Relaxed surfaces of IrAl2Pd2Bi (P4/nmm)

Miller indices refer to the conventional cell with roughly a = 4.3 Å, c = 11.2 Å. A slab's termination, or an adsorbate's site, needn't be the most stable one. Unless it was free, the lattice is the bulk crystal's, which may come from another functional.

A (001) slab (4 Al, 2 Bi, 2 Ir and 4 Pd atoms), relaxed in RPBE:
12
Lattice="4.1393 0 0 0 4.1393 0 0 0 24.9012" pbc="T T F"
Bi 1.035 1.035 7.234
Pd 3.105 1.035 9.256
Pd 1.035 3.105 9.256
Al 3.105 3.105 10.841
Al 1.035 1.035 10.863
Ir 3.105 1.035 12.451
Ir 1.035 3.105 12.451
Al 3.105 3.105 14.038
Al 1.035 1.035 14.06
Pd 3.105 1.035 15.645
Pd 1.035 3.105 15.645
Bi 3.105 3.105 17.667

A (001) slab with CO added as an adsorbate (8 Al, 4 Bi, 1 C, 4 Ir, 1 O and 8 Pd atoms), relaxed in RPBE with the first 18 atoms held:
26
Lattice="4.1393 4.1393 0 -4.1393 4.1393 0 0 0 24.9012" pbc="T T F"
Bi 1.035 1.035 5.984
Bi 1.035 5.174 5.984
Pd -1.035 1.035 8.006
Pd -3.105 3.105 8.006
Pd 1.035 3.105 8.006
Pd -1.035 5.174 8.006
Al 1.035 1.035 9.613
Al -1.035 3.105 9.591
Al 3.105 3.105 9.591
Al 1.035 5.174 9.613
Ir -1.035 1.035 11.201
Ir -3.105 3.105 11.201
Ir 1.035 3.105 11.201
Ir -1.035 5.174 11.201
Al 1.035 1.035 12.81
Al -1.035 3.105 12.788
Al 3.105 3.105 12.788
Al 1.035 5.174 12.81
Pd -1.035 1.035 14.39
Pd -3.105 3.105 14.387
Pd 1.035 3.104 14.393
Pd -1.035 5.174 14.39
Bi -1.042 3.104 16.406
Bi -1.028 7.244 16.406
C 1.035 4.419 20.731
O 1.035 5.558 20.791
